Relaxed surfaces of Nd3CuO6 (P2/m)

Miller indices refer to the conventional cell with roughly a = 3.9 Å, b = 5.5 Å, c = 6.7 Å, beta = 103.9°. A slab's termination, or an adsorbate's site, needn't be the most stable one. Unless it was free, the lattice is the bulk crystal's, which may come from another functional.

A (110) slab (4 Cu, 12 Nd and 24 O atoms), relaxed in r2SCAN:
40
Lattice="6.7685 0 0 0.9297 6.6736 0 0 0 27.2269" pbc="T T F"
O 2.139 3.51 7.998
O 5.411 5.52 8.192
O 1.096 1.139 8.627
Nd 6.699 3.65 8.659
Cu 2.701 2.053 8.935
Nd 3.183 5.453 8.953
O 4.399 2.826 9.185
Nd 5.593 0.49 9.286
O 0.896 5.291 9.796
O 3.3 0.737 10.115
O 6.667 2.807 10.931
O 3.243 4.894 11.189
O 5.694 0.535 11.698
Nd 4.371 2.957 11.651
Cu 0.501 1.459 12.046
Nd 0.96 4.779 12.085
O 2.049 2.406 12.408
Nd 4.309 6.561 12.383
O 5.448 4.63 12.801
O 1.104 0.128 13.184
O 4.405 2.136 14.043
O 0.991 4.307 14.426
Nd 2.131 2.377 14.844
O 4.39 6.531 14.819
Nd 5.479 4.159 15.141
Cu 5.009 0.805 15.181
O 6.584 1.729 15.529
Nd 2.068 5.981 15.576
O 3.196 4.044 16.037
O 6.541 6.131 16.296
O 2.21 1.527 17.112
O 5.544 3.647 17.431
Nd 6.685 1.774 17.941
O 2.04 6.112 18.042
Cu 2.808 0.211 18.292
Nd 3.257 3.484 18.274
O 4.414 1.125 18.6
Nd 6.509 5.288 18.568
O 1.028 3.418 19.035
O 4.3 5.428 19.229

A (012) slab (4 Cu, 12 Nd and 24 O atoms), relaxed in r2SCAN with the first 18 atoms held:
40
Lattice="3.8994 0 0 1.6137 12.854 0 0 0 26.4778" pbc="T T F"
O 0.336 0.228 11.119
O 3.869 9.524 11.619
Nd 4.232 4.743 11.667
Nd 2.286 1.433 11.831
Cu 3.093 7.86 11.831
O 2.316 6.196 12.043
Nd 1.954 10.976 11.995
O 0.336 2.638 12.543
O 3.869 12.006 13.086
O 2.316 8.476 13.391
O 4.235 4.99 13.934
O 2.255 1.432 14.435
Nd 4.232 9.506 14.482
Nd 2.286 6.195 14.647
Cu 3.093 12.622 14.647
Nd 4.239 2.884 14.811
O 2.316 10.958 14.859
O 4.235 7.4 15.359
O 3.946 11.735 8.039
O 1.966 8.25 8.196
Nd 1.995 12.701 8.788
O 3.809 4.823 8.851
Nd 3.926 9.555 8.967
O 2.416 1.587 9.097
Cu 2.99 3.243 9.117
Nd 1.931 6.359 9.173
O 1.972 10.638 9.778
O 3.873 7.236 10.291
O 2.267 3.684 10.681
O 2.305 3.944 15.797
O 0.698 0.392 16.187
O 4.213 9.844 16.699
Nd 2.64 1.268 17.305
Cu 1.582 4.384 17.361
O 2.155 6.04 17.381
Nd 2.259 10.927 17.511
O 0.762 2.805 17.627
Nd 4.19 7.78 17.69
O 4.219 12.232 18.282
O 2.239 8.747 18.439
